Relaxed structures from a DFT study of the fcc Ir(111) / 4 atomic planes of bcc W(110) / fcc Ir(111) junction

They can include metastable forms and reference structures, such as a clean host or a free molecule. Learned potentials proposed many of the starting structures, and made any amorphous part.

The stack (Ir148W56), relaxed in r2SCAN under constraints:
204
Lattice="8.1821 0 0 1.4145 11.8735 0 0 0 43" pbc="T T F"
Ir 2.726 1.594 6.5
Ir 5.453 1.594 6.5
Ir 8.181 1.594 6.5
Ir 1.372 3.968 6.5
Ir 4.1 3.968 6.5
Ir 6.827 3.968 6.5
Ir 2.746 6.343 6.5
Ir 5.473 6.343 6.5
Ir 8.201 6.343 6.5
Ir 1.393 8.718 6.5
Ir 4.12 8.718 6.5
Ir 6.847 8.718 6.5
Ir 2.766 11.092 6.5
Ir 5.494 11.092 6.5
Ir 8.221 11.092 6.5
Ir 1.36 0.8 8.713
Ir 4.088 0.8 8.713
Ir 6.815 0.8 8.713
Ir 2.734 3.175 8.713
Ir 5.462 3.175 8.713
Ir 8.189 3.175 8.713
Ir 1.381 5.549 8.713
Ir 4.108 5.549 8.713
Ir 6.835 5.549 8.713
Ir 2.755 7.924 8.713
Ir 5.482 7.924 8.713
Ir 8.209 7.924 8.713
Ir 1.401 10.299 8.713
Ir 4.128 10.299 8.713
Ir 6.856 10.299 8.713
Ir 2.715 0.008 10.888
Ir 5.438 0.005 10.895
Ir 8.157 0.004 10.886
Ir 1.371 2.384 10.894
Ir 4.106 2.394 10.892
Ir 6.835 2.391 10.896
Ir 2.759 4.758 10.913
Ir 5.487 4.765 10.913
Ir 8.221 4.765 10.907
Ir 1.4 7.133 10.908
Ir 4.122 7.128 10.924
Ir 6.841 7.13 10.914
Ir 2.759 9.501 10.897
Ir 5.478 9.498 10.909
Ir 8.196 9.494 10.894
Ir 2.748 1.596 13.066
Ir 5.484 1.602 13.087
Ir 8.188 1.56 13.103
Ir 1.406 3.954 13.123
Ir 4.153 3.969 13.133
Ir 6.88 3.991 13.116
Ir 2.752 6.335 13.145
Ir 8.21 6.362 13.123
Ir 1.37 8.723 13.099
Ir 4.104 8.717 13.148
Ir 6.836 8.701 13.142
Ir 8.196 11.048 13.091
Ir 2.737 11.087 13.069
Ir 5.474 11.084 13.112
Ir 5.494 6.338 13.165
Ir 4.104 0.855 15.248
Ir 6.763 0.713 15.289
Ir 1.392 0.84 15.308
Ir 5.602 3.149 15.329
Ir 2.722 7.935 15.344
Ir 4.041 10.362 15.307
Ir 8.278 3.095 15.369
Ir 2.807 3.188 15.41
Ir 1.447 5.502 15.367
Ir 6.962 5.527 15.427
Ir 8.226 7.95 15.44
Ir 6.707 10.236 15.417
Ir 1.352 10.34 15.386
Ir 4.13 5.526 15.489
Ir 5.397 7.876 15.491
W 1.777 2.242 17.623
W 1.55 8.967 17.632
W 2.446 11.506 17.596
W 3.991 0.52 17.704
W 7.032 1.526 17.656
W 4.742 3.087 17.662
W 7.846 4.033 17.708
W 2.691 4.807 17.663
W 5.731 5.68 17.676
W 8.768 6.492 17.666
W 3.681 7.334 17.672
W 6.752 8.249 17.672
W 4.628 9.848 17.698
W 7.708 10.836 17.656
W 2.491 0.127 19.918
W 5.514 1.002 19.905
W 0.348 1.838 19.917
W 3.344 2.684 19.926
W 6.367 3.563 19.918
W 1.218 4.381 19.93
W 4.243 5.234 19.936
W 7.28 6.108 19.941
W 2.136 6.914 19.932
W 5.171 7.774 19.946
W 8.209 8.634 19.931
W 3.047 9.456 19.924
W 6.08 10.315 19.927
W 9.097 11.172 19.911
W 4.004 0.568 22.159
W 7.019 1.43 22.157
W 1.85 2.257 22.183
W 4.881 3.136 22.167
W 7.913 3.964 22.175
W 2.753 4.796 22.213
W 5.782 5.678 22.219
W 8.812 6.5 22.187
W 3.649 7.348 22.202
W 6.682 8.213 22.189
W 1.523 9.045 22.177
W 4.535 9.899 22.239
W 7.552 10.753 22.17
W 2.391 11.584 22.169
W 2.502 0.119 24.383
W 5.488 1.046 24.388
W 3.386 2.684 24.414
W 6.422 3.588 24.393
W 2.162 6.877 24.425
W 5.126 7.847 24.417
W 8.185 8.627 24.423
W 9.044 11.178 24.403
W 0.321 1.787 24.49
W 1.195 4.327 24.476
W 7.339 6.119 24.486
W 2.93 9.482 24.541
W 6.103 10.363 24.528
W 4.3 5.229 24.552
Ir 1.966 2.445 26.497
Ir 4.98 2.925 26.544
Ir 6.641 7.953 26.493
Ir 4.529 9.772 26.498
Ir 2.453 11.73 26.489
Ir 3.855 0.472 26.589
Ir 6.632 0.625 26.629
Ir 7.686 3.189 26.635
Ir 2.515 5.002 26.554
Ir 6.112 5.325 26.582
Ir 3.921 7.183 26.613
Ir 8.611 9.893 26.633
Ir 1.008 7.26 26.653
Ir 1.011 3.883 28.738
Ir 5.064 1.479 28.826
Ir 7.815 1.529 28.838
Ir 3.692 3.876 28.818
Ir 6.389 3.874 28.833
Ir 2.348 6.293 28.837
Ir 7.766 6.252 28.751
Ir 2.343 1.423 28.861
Ir 5.077 6.265 28.879
Ir 3.759 8.639 28.864
Ir 9.197 8.648 28.9
Ir 6.464 8.681 28.93
Ir 2.384 10.957 28.921
Ir 5.118 10.99 28.858
Ir 7.83 11.011 28.876
Ir 0.987 2.283 31.048
Ir 3.695 2.273 31.049
Ir 7.8 4.649 31.019
Ir 2.334 4.653 31.047
Ir 6.436 2.274 31.052
Ir 5.055 4.65 31.05
Ir 0.979 7.01 31.063
Ir 3.706 7.017 31.074
Ir 6.451 7.03 31.051
Ir 2.376 9.383 31.081
Ir 5.087 9.397 31.089
Ir 7.83 9.4 31.084
Ir 3.738 11.76 31.081
Ir 6.464 11.78 31.076
Ir 9.195 11.776 31.061
Ir 0.961 0.695 33.252
Ir 3.688 0.695 33.252
Ir 6.416 0.695 33.252
Ir 2.335 3.07 33.252
Ir 5.062 3.07 33.252
Ir 7.789 3.07 33.252
Ir 0.981 5.445 33.252
Ir 3.709 5.445 33.252
Ir 6.436 5.445 33.252
Ir 2.355 7.819 33.252
Ir 5.082 7.819 33.252
Ir 7.81 7.819 33.252
Ir 3.729 10.194 33.252
Ir 6.456 10.194 33.252
Ir 9.184 10.194 33.252
Ir 2.326 1.489 35.465
Ir 5.054 1.489 35.465
Ir 7.781 1.489 35.465
Ir 0.973 3.864 35.465
Ir 3.7 3.864 35.465
Ir 6.427 3.864 35.465
Ir 2.347 6.238 35.465
Ir 5.074 6.238 35.465
Ir 7.801 6.238 35.465
Ir 3.72 8.613 35.465
Ir 6.448 8.613 35.465
Ir 9.175 8.613 35.465
Ir 2.367 10.988 35.465
Ir 5.094 10.988 35.465
Ir 7.822 10.988 35.465

One of the parted halves (Ir75W56), relaxed in r2SCAN with the first 30 atoms held:
131
Lattice="8.1821 0 0 1.4145 11.8735 0 0 0 43" pbc="T T F"
Ir 2.726 1.594 6.5
Ir 5.453 1.594 6.5
Ir 8.181 1.594 6.5
Ir 1.372 3.968 6.5
Ir 4.1 3.968 6.5
Ir 6.827 3.968 6.5
Ir 2.746 6.343 6.5
Ir 5.473 6.343 6.5
Ir 8.201 6.343 6.5
Ir 1.393 8.718 6.5
Ir 4.12 8.718 6.5
Ir 6.847 8.718 6.5
Ir 2.766 11.092 6.5
Ir 5.494 11.092 6.5
Ir 8.221 11.092 6.5
Ir 1.36 0.8 8.713
Ir 4.088 0.8 8.713
Ir 6.815 0.8 8.713
Ir 2.734 3.175 8.713
Ir 5.462 3.175 8.713
Ir 8.189 3.175 8.713
Ir 1.381 5.549 8.713
Ir 4.108 5.549 8.713
Ir 6.835 5.549 8.713
Ir 2.755 7.924 8.713
Ir 5.482 7.924 8.713
Ir 8.209 7.924 8.713
Ir 1.401 10.299 8.713
Ir 4.128 10.299 8.713
Ir 6.856 10.299 8.713
Ir 2.73 0.016 10.893
Ir 5.458 0.014 10.897
Ir 8.177 0.007 10.893
Ir 1.387 2.382 10.911
Ir 4.114 2.389 10.911
Ir 6.848 2.39 10.905
Ir 2.753 4.754 10.924
Ir 5.471 4.755 10.916
Ir 8.21 4.757 10.907
Ir 1.387 7.125 10.897
Ir 4.108 7.123 10.912
Ir 6.824 7.118 10.896
Ir 2.756 9.505 10.889
Ir 5.478 9.502 10.896
Ir 8.197 9.5 10.886
Ir 2.781 1.591 13.124
Ir 5.512 1.614 13.115
Ir 8.216 1.577 13.117
Ir 1.383 3.961 13.137
Ir 6.843 3.986 13.124
Ir 2.732 6.346 13.144
Ir 8.182 6.346 13.102
Ir 1.363 8.708 13.07
Ir 4.103 8.715 13.118
Ir 6.824 8.672 13.094
Ir 2.778 11.086 13.067
Ir 5.519 11.1 13.091
Ir 8.222 11.053 13.102
Ir 4.126 3.961 13.161
Ir 5.466 6.326 13.15
Ir 6.903 0.717 15.342
Ir 4.22 0.793 15.325
Ir 1.37 5.553 15.343
Ir 2.674 7.989 15.313
Ir 6.792 10.203 15.294
Ir 1.408 10.321 15.309
Ir 4.132 10.366 15.26
Ir 1.437 0.81 15.4
Ir 5.603 3.146 15.434
Ir 8.273 3.119 15.357
Ir 6.869 5.556 15.446
Ir 5.328 7.861 15.436
Ir 8.163 7.946 15.397
Ir 2.759 3.152 15.475
Ir 4.032 5.498 15.483
W 8.395 6.518 17.63
W 1.129 9.051 17.599
W 1.871 11.656 17.613
W 3.4 0.592 17.659
W 6.512 1.564 17.708
W 1.35 2.349 17.651
W 4.372 3.185 17.668
W 7.423 4.035 17.664
W 2.331 4.868 17.668
W 5.403 5.774 17.669
W 3.283 7.373 17.689
W 6.388 8.362 17.662
W 4.096 9.9 17.708
W 7.144 10.916 17.665
W 2.013 0.209 19.926
W 5.036 1.078 19.916
W 8.063 1.914 19.929
W 2.906 2.754 19.93
W 5.939 3.633 19.934
W 0.793 4.452 19.925
W 3.833 5.294 19.933
W 6.869 6.165 19.929
W 1.712 6.99 19.92
W 4.747 7.838 19.927
W 7.77 8.702 19.925
W 2.579 9.533 19.918
W 5.603 10.397 19.911
W 8.621 11.243 19.922
W 3.551 0.636 22.188
W 6.573 1.492 22.187
W 1.416 2.334 22.192
W 4.439 3.182 22.198
W 7.467 4.034 22.196
W 2.312 4.878 22.195
W 5.339 5.732 22.201
W 8.365 6.576 22.191
W 3.206 7.421 22.19
W 6.231 8.278 22.19
W 9.251 9.118 22.186
W 4.089 9.964 22.181
W 7.107 10.823 22.181
W 1.945 11.662 22.187
W 2.047 0.209 24.373
W 5.068 1.063 24.377
W 8.092 1.909 24.381
W 2.93 2.756 24.38
W 5.958 3.609 24.382
W 0.798 4.454 24.383
W 3.82 5.301 24.383
W 6.848 6.156 24.381
W 1.686 6.998 24.379
W 4.71 7.85 24.376
W 7.735 8.701 24.373
W 2.574 9.543 24.376
W 5.598 10.393 24.376
W 8.619 11.242 24.374

One of the parted halves (Ir75), relaxed in r2SCAN with the first 30 atoms held:
75
Lattice="8.1821 0 0 1.4145 11.8735 0 0 0 43" pbc="T T F"
Ir 1.919 0.182 33.394
Ir 4.647 0.182 33.394
Ir 7.374 0.182 33.394
Ir 0.566 2.557 33.394
Ir 3.293 2.557 33.394
Ir 6.021 2.557 33.394
Ir 1.94 4.931 33.394
Ir 4.667 4.931 33.394
Ir 7.394 4.931 33.394
Ir 3.314 7.306 33.394
Ir 6.041 7.306 33.394
Ir 8.768 7.306 33.394
Ir 1.96 9.681 33.394
Ir 4.687 9.681 33.394
Ir 7.415 9.681 33.394
Ir 1.928 1.763 35.607
Ir 4.655 1.763 35.607
Ir 7.383 1.763 35.607
Ir 0.574 4.138 35.607
Ir 3.302 4.138 35.607
Ir 6.029 4.138 35.607
Ir 1.948 6.512 35.607
Ir 4.676 6.512 35.607
Ir 7.403 6.512 35.607
Ir 3.322 8.887 35.607
Ir 6.049 8.887 35.607
Ir 8.777 8.887 35.607
Ir 1.969 11.262 35.607
Ir 4.696 11.262 35.607
Ir 7.423 11.262 35.607
Ir 1.915 0.187 26.82
Ir 4.643 0.187 26.821
Ir 7.369 0.186 26.821
Ir 0.562 2.561 26.82
Ir 3.288 2.561 26.82
Ir 6.016 2.562 26.821
Ir 1.936 4.936 26.82
Ir 4.664 4.936 26.821
Ir 7.39 4.937 26.821
Ir 3.309 7.311 26.82
Ir 6.037 7.311 26.821
Ir 8.765 7.311 26.82
Ir 1.957 9.686 26.82
Ir 4.684 9.685 26.821
Ir 7.41 9.686 26.821
Ir 1.923 1.767 28.982
Ir 4.65 1.767 28.982
Ir 7.377 1.767 28.983
Ir 0.569 4.141 28.982
Ir 3.297 4.142 28.982
Ir 6.024 4.142 28.983
Ir 1.944 6.516 28.982
Ir 4.671 6.516 28.982
Ir 7.399 6.516 28.982
Ir 3.317 8.891 28.982
Ir 6.045 8.891 28.982
Ir 8.772 8.891 28.982
Ir 1.964 11.265 28.982
Ir 4.69 11.265 28.982
Ir 7.418 11.266 28.983
Ir 0.558 0.974 31.193
Ir 3.285 0.974 31.193
Ir 6.012 0.974 31.193
Ir 1.931 3.348 31.193
Ir 4.659 3.349 31.193
Ir 7.386 3.349 31.193
Ir 3.305 5.724 31.193
Ir 6.033 5.724 31.193
Ir 8.76 5.724 31.193
Ir 1.952 8.098 31.193
Ir 4.679 8.098 31.193
Ir 7.407 8.098 31.193
Ir 3.325 10.472 31.193
Ir 6.053 10.473 31.193
Ir 8.78 10.473 31.193
